Relaxed surfaces of MnCo4Al5 (P4/mmm)

Miller indices refer to the conventional cell with roughly a = 2.9 Å, c = 14.4 Å. A slab's termination, or an adsorbate's site, needn't be the most stable one. Unless it was free, the lattice is the bulk crystal's, which may come from another functional.

A (001) slab (10 Al, 8 Co and 2 Mn atoms, net moment 1.2 μB), relaxed in r2SCAN with the first 14 atoms held:
20
Lattice="2.8547 0 0 0 2.8547 0 0 0 41.4744" pbc="T T F"
Co 0 0 11.312
Al 1.427 1.427 12.71
Co 0 0 14.108
Al 1.427 1.427 15.506
Co 0 0 16.919
Al 1.427 1.427 18.28
Mn 0 0 19.918
Al 1.427 1.427 21.556
Co 0 0 22.918
Al 1.427 1.427 24.33
Co 0 0 25.728
Al 1.427 1.427 27.126
Co 0 0 28.525
Al 1.427 1.427 29.923
Al 1.427 1.427 7.162
Co 0 0 8.436
Al 1.427 1.427 9.905
Co 0 0 31.333
Al 1.427 1.427 32.725
Mn 0 0 34.441

A (105) slab (60 Al, 48 Co and 12 Mn atoms), relaxed in r2SCAN:
120
Lattice="2.8547 0 0 0 40.5738 0 0 0 24.6994" pbc="T T F"
Al 1.427 7.916 6.881
Al 1.427 28.203 6.881
Mn 0 10.178 7.119
Mn 0 30.465 7.119
Al 1.427 3.993 7.211
Co 0 5.998 7.19
Al 1.427 24.28 7.211
Co 0 26.284 7.19
Al 1.427 0.041 7.285
Co 0 2.02 7.338
Al 1.427 12.445 7.292
Al 1.427 16.382 7.304
Al 1.427 20.328 7.285
Co 0 22.307 7.338
Al 1.427 32.732 7.292
Al 1.427 36.669 7.304
Co 0 14.407 7.382
Co 0 18.355 7.386
Co 0 34.694 7.382
Co 0 38.642 7.386
Al 1.427 6.015 9.122
Al 1.427 26.302 9.122
Mn 0 8.224 9.232
Mn 0 28.511 9.232
Al 1.427 2.058 9.299
Co 0 4.056 9.289
Al 1.427 14.382 9.343
Al 1.427 18.363 9.342
Al 1.427 22.345 9.299
Co 0 24.342 9.289
Al 1.427 34.669 9.343
Al 1.427 38.65 9.342
Co 0 0.07 9.364
Al 1.427 10.438 9.369
Co 0 12.396 9.362
Co 0 16.375 9.382
Co 0 20.356 9.364
Al 1.427 30.725 9.369
Co 0 32.683 9.362
Co 0 36.662 9.382
Al 1.427 4.058 11.243
Al 1.427 24.345 11.243
Al 1.427 0.072 11.343
Co 0 2.082 11.316
Mn 0 6.238 11.283
Co 0 18.365 11.349
Al 1.427 20.359 11.343
Co 0 22.369 11.316
Mn 0 26.525 11.283
Co 0 38.652 11.349
Al 1.427 8.401 11.408
Co 0 10.37 11.351
Al 1.427 12.379 11.352
Co 0 14.376 11.353
Al 1.427 16.369 11.358
Al 1.427 28.688 11.408
Co 0 30.657 11.351
Al 1.427 32.666 11.352
Co 0 34.663 11.353
Al 1.427 36.656 11.358
Co 0 0.077 13.348
Al 1.427 2.045 13.291
Co 0 12.368 13.35
Al 1.427 14.364 13.342
Co 0 16.357 13.346
Al 1.427 18.354 13.347
Co 0 20.363 13.348
Al 1.427 22.332 13.291
Co 0 32.655 13.35
Al 1.427 34.651 13.342
Co 0 36.644 13.346
Al 1.427 38.641 13.347
Mn 0 4.209 13.416
Co 0 8.364 13.383
Al 1.427 10.374 13.357
Mn 0 24.496 13.416
Co 0 28.651 13.383
Al 1.427 30.661 13.357
Al 1.427 6.389 13.456
Al 1.427 26.675 13.456
Al 1.427 0.008 15.331
Co 0 10.377 15.335
Co 0 14.358 15.317
Co 0 18.337 15.338
Al 1.427 20.295 15.331
Co 0 30.664 15.335
Co 0 34.645 15.317
Co 0 38.624 15.338
Co 0 6.391 15.41
Al 1.427 8.389 15.4
Al 1.427 12.37 15.358
Al 1.427 16.352 15.357
Co 0 26.678 15.41
Al 1.427 28.675 15.4
Al 1.427 32.657 15.358
Al 1.427 36.639 15.357
Mn 0 2.222 15.468
Mn 0 22.509 15.468
Al 1.427 4.431 15.577
Al 1.427 24.718 15.577
Co 0 12.378 17.313
Co 0 16.326 17.317
Co 0 32.665 17.313
Co 0 36.613 17.317
Co 0 8.426 17.361
Al 1.427 10.405 17.414
Al 1.427 14.351 17.395
Al 1.427 18.288 17.408
Co 0 28.713 17.361
Al 1.427 30.692 17.414
Al 1.427 34.638 17.395
Al 1.427 38.575 17.408
Co 0 4.449 17.51
Al 1.427 6.453 17.488
Co 0 24.736 17.51
Al 1.427 26.74 17.488
Mn 0 0.268 17.58
Mn 0 20.555 17.58
Al 1.427 2.53 17.819
Al 1.427 22.817 17.819

A (110) slab (60 Al, 48 Co and 12 Mn atoms), relaxed in r2SCAN:
120
Lattice="4.0371 0 0 0 28.8325 0 0 0 24.3729" pbc="T T F"
Mn 2.019 0 7.031
Mn 2.019 14.416 7.031
Al 0 1.678 7.051
Co 2.019 2.997 7.131
Al 0 4.421 7.125
Al 0 7.208 7.128
Al 0 9.995 7.125
Co 2.019 11.419 7.131
Al 0 12.738 7.051
Al 0 16.094 7.051
Co 2.019 17.413 7.131
Al 0 18.837 7.125
Al 0 21.624 7.128
Al 0 24.411 7.125
Co 2.019 25.835 7.131
Al 0 27.154 7.051
Co 2.019 5.809 7.165
Co 2.019 8.607 7.165
Co 2.019 20.225 7.165
Co 2.019 23.023 7.165
Mn 0 0 9.143
Al 2.019 1.645 9.126
Al 2.019 4.408 9.14
Al 2.019 7.208 9.149
Al 2.019 10.008 9.14
Al 2.019 12.771 9.126
Mn 0 14.416 9.143
Al 2.019 16.061 9.126
Al 2.019 18.824 9.14
Al 2.019 21.624 9.149
Al 2.019 24.425 9.14
Al 2.019 27.188 9.126
Co 0 2.986 9.18
Co 0 5.807 9.208
Co 0 8.609 9.208
Co 0 11.43 9.18
Co 0 17.403 9.18
Co 0 20.224 9.208
Co 0 23.025 9.208
Co 0 25.846 9.18
Mn 2.019 0 11.171
Al 0 1.63 11.184
Co 2.019 2.993 11.173
Al 0 4.401 11.183
Co 2.019 5.805 11.183
Al 0 7.208 11.19
Co 2.019 8.612 11.183
Al 0 10.015 11.183
Co 2.019 11.423 11.173
Al 0 12.786 11.184
Mn 2.019 14.416 11.171
Al 0 16.046 11.184
Co 2.019 17.409 11.173
Al 0 18.817 11.183
Co 2.019 20.221 11.183
Al 0 21.624 11.19
Co 2.019 23.028 11.183
Al 0 24.432 11.183
Co 2.019 25.84 11.173
Al 0 27.202 11.184
Mn 0 0 13.202
Al 2.019 1.63 13.189
Co 0 2.993 13.2
Al 2.019 4.401 13.189
Co 0 5.805 13.19
Al 2.019 7.208 13.183
Co 0 8.612 13.19
Al 2.019 10.015 13.189
Co 0 11.423 13.2
Al 2.019 12.786 13.189
Mn 0 14.416 13.202
Al 2.019 16.046 13.189
Co 0 17.409 13.2
Al 2.019 18.817 13.189
Co 0 20.221 13.19
Al 2.019 21.624 13.183
Co 0 23.028 13.19
Al 2.019 24.432 13.189
Co 0 25.84 13.2
Al 2.019 27.202 13.189
Mn 2.019 0 15.23
Al 0 1.645 15.247
Co 2.019 2.986 15.193
Al 0 4.408 15.233
Co 2.019 5.807 15.165
Al 0 7.208 15.223
Co 2.019 8.609 15.165
Al 0 10.008 15.233
Co 2.019 11.43 15.193
Al 0 12.771 15.247
Mn 2.019 14.416 15.23
Al 0 16.061 15.247
Co 2.019 17.403 15.193
Al 0 18.824 15.233
Co 2.019 20.224 15.165
Al 0 21.624 15.223
Co 2.019 23.025 15.165
Al 0 24.425 15.233
Co 2.019 25.846 15.193
Al 0 27.188 15.247
Co 0 2.997 17.242
Al 2.019 4.421 17.248
Co 0 5.809 17.208
Al 2.019 7.208 17.245
Co 0 8.607 17.208
Al 2.019 9.995 17.248
Co 0 11.419 17.242
Co 0 17.413 17.242
Al 2.019 18.837 17.248
Co 0 20.225 17.208
Al 2.019 21.624 17.245
Co 0 23.023 17.208
Al 2.019 24.411 17.248
Co 0 25.835 17.242
Mn 0 0 17.342
Al 2.019 1.678 17.321
Al 2.019 12.738 17.321
Mn 0 14.416 17.342
Al 2.019 16.094 17.321
Al 2.019 27.154 17.321

A (111) slab (60 Al, 48 Co and 12 Mn atoms), relaxed in r2SCAN:
120
Lattice="4.0371 0 0 0 29.1137 0 0 0 26.2744" pbc="T T F"
Mn 0 0.066 7.085
Al 2.019 1.723 7.302
Al 0 16.315 7.327
Co 0 3.026 7.53
Co 2.019 17.604 7.597
Al 2.019 4.419 7.738
Al 0 18.979 7.738
Co 0 5.779 7.977
Co 2.019 20.321 7.978
Al 2.019 7.16 8.133
Al 0 21.709 8.137
Co 0 8.534 8.366
Co 2.019 23.077 8.359
Al 2.019 9.906 8.513
Al 0 24.442 8.51
Co 0 11.311 8.717
Co 2.019 25.848 8.697
Al 2.019 12.626 8.82
Al 0 27.172 8.846
Mn 2.019 28.816 9.032
Mn 0 14.243 9.095
Al 2.019 15.898 9.29
Al 0 1.378 9.352
Co 2.019 2.695 9.563
Co 0 17.238 9.576
Al 0 4.108 9.734
Al 2.019 18.651 9.758
Co 2.019 5.481 9.997
Co 0 20.022 10.001
Al 0 6.872 10.137
Al 2.019 21.423 10.138
Co 2.019 8.249 10.39
Co 0 22.799 10.387
Al 0 9.638 10.517
Al 2.019 24.192 10.51
Co 2.019 11.04 10.749
Co 0 25.597 10.734
Al 0 12.36 10.9
Al 2.019 26.934 10.876
Mn 2.019 13.991 11.109
Mn 0 28.546 11.129
Al 2.019 1.049 11.342
Al 0 15.61 11.361
Co 0 2.407 11.548
Co 2.019 16.953 11.544
Al 2.019 3.801 11.748
Al 0 18.35 11.761
Co 0 5.193 11.951
Co 2.019 19.745 11.953
Al 2.019 6.581 12.151
Al 0 21.136 12.152
Co 0 7.97 12.344
Co 2.019 22.527 12.343
Al 2.019 9.36 12.539
Al 0 23.922 12.532
Co 0 10.755 12.732
Co 2.019 25.319 12.714
Al 2.019 12.104 12.924
Al 0 26.663 12.915
Mn 0 13.717 13.148
Mn 2.019 28.274 13.127
Al 0 0.773 13.351
Al 2.019 15.328 13.36
Co 2.019 2.123 13.542
Co 0 16.672 13.56
Al 0 3.517 13.735
Al 2.019 18.069 13.742
Co 2.019 4.907 13.93
Co 0 19.464 13.931
Al 0 6.297 14.123
Al 2.019 20.855 14.123
Co 2.019 7.684 14.324
Co 0 22.246 14.322
Al 0 9.077 14.526
Al 2.019 23.641 14.513
Co 2.019 10.47 14.727
Co 0 25.039 14.73
Al 0 11.829 14.933
Al 2.019 26.382 14.913
Mn 2.019 13.445 15.145
Mn 0 28 15.165
Al 2.019 0.517 15.374
Al 0 15.057 15.399
Co 0 1.838 15.525
Co 2.019 16.395 15.541
Al 2.019 3.239 15.757
Al 0 17.799 15.765
Co 0 4.628 15.885
Co 2.019 19.192 15.887
Al 2.019 6.005 16.138
Al 0 20.568 16.137
Co 0 7.397 16.277
Co 2.019 21.97 16.273
Al 2.019 8.77 16.541
Al 0 23.34 16.517
Co 0 10.182 16.711
Co 2.019 24.753 16.698
Al 2.019 11.5 16.923
Al 0 26.094 16.984
Mn 0 13.175 17.242
Mn 2.019 27.748 17.18
Al 2.019 14.819 17.428
Al 0 0.252 17.454
Co 2.019 1.567 17.557
Co 0 16.143 17.577
Al 0 2.971 17.761
Al 2.019 17.55 17.764
Co 2.019 4.344 17.909
Co 0 18.914 17.915
Al 0 5.718 18.141
Al 2.019 20.282 18.138
Co 2.019 7.099 18.297
Co 0 21.671 18.296
Al 0 8.459 18.536
Al 2.019 23.012 18.537
Co 2.019 9.851 18.745
Co 0 24.387 18.678
Al 2.019 25.676 18.948
Al 0 11.155 18.973
Mn 2.019 12.811 19.19

A (001) slab (40 Al, 32 Co and 8 Mn atoms, net moment 7.1 μB), relaxed in r2SCAN:
80
Lattice="2.8547 0 0 0 11.4188 0 0 0 43.1125" pbc="T T F"
Mn 0 0.023 6.99
Mn 0 8.541 6.99
Al 1.427 1.444 8.709
Al 1.427 7.12 8.709
Al 1.427 9.991 8.782
Al 1.427 4.282 8.883
Co 0 0.019 10.123
Co 0 2.856 10.109
Co 0 5.708 10.109
Co 0 8.546 10.123
Al 1.427 1.423 11.535
Al 1.427 7.141 11.535
Al 1.427 9.991 11.532
Al 1.427 4.282 11.571
Co 0 -0.001 12.944
Co 0 2.85 12.949
Co 0 5.714 12.949
Co 0 8.565 12.944
Al 1.427 1.423 14.346
Al 1.427 7.142 14.346
Al 1.427 9.991 14.343
Al 1.427 4.282 14.351
Co 0 2.853 15.745
Co 0 5.711 15.745
Co 0 8.566 15.745
Co 0 11.417 15.745
Al 1.427 1.426 17.142
Al 1.427 4.282 17.142
Al 1.427 7.138 17.142
Al 1.427 9.991 17.142
Co 0 0 18.555
Co 0 2.854 18.555
Co 0 5.71 18.555
Co 0 8.564 18.555
Al 1.427 1.427 19.917
Al 1.427 4.282 19.917
Al 1.427 7.137 19.917
Al 1.427 9.991 19.918
Mn 0 0 21.556
Mn 0 2.855 21.556
Mn 0 5.709 21.556
Mn 0 8.564 21.556
Al 1.427 1.428 23.195
Al 1.427 4.282 23.195
Al 1.427 7.136 23.195
Al 1.427 9.991 23.196
Co 0 0 24.558
Co 0 2.855 24.557
Co 0 5.709 24.557
Co 0 8.564 24.558
Al 1.427 1.428 25.97
Al 1.427 4.282 25.97
Al 1.427 7.136 25.97
Al 1.427 9.991 25.97
Co 0 0.002 27.368
Co 0 2.856 27.368
Co 0 5.708 27.368
Co 0 8.563 27.368
Al 1.427 1.432 28.767
Al 1.427 4.282 28.77
Al 1.427 7.132 28.767
Al 1.427 9.991 28.762
Co 0 0.005 30.163
Co 0 2.856 30.168
Co 0 5.708 30.168
Co 0 8.559 30.163
Al 1.427 9.991 31.542
Al 1.427 1.432 31.577
Al 1.427 4.282 31.581
Al 1.427 7.132 31.577
Co 0 2.836 32.989
Co 0 5.728 32.989
Co 0 8.565 33.003
Co 0 11.418 33.003
Al 1.427 9.991 34.23
Al 1.427 4.282 34.331
Al 1.427 1.41 34.404
Al 1.427 7.154 34.404
Mn 0 2.832 36.123
Mn 0 5.732 36.123
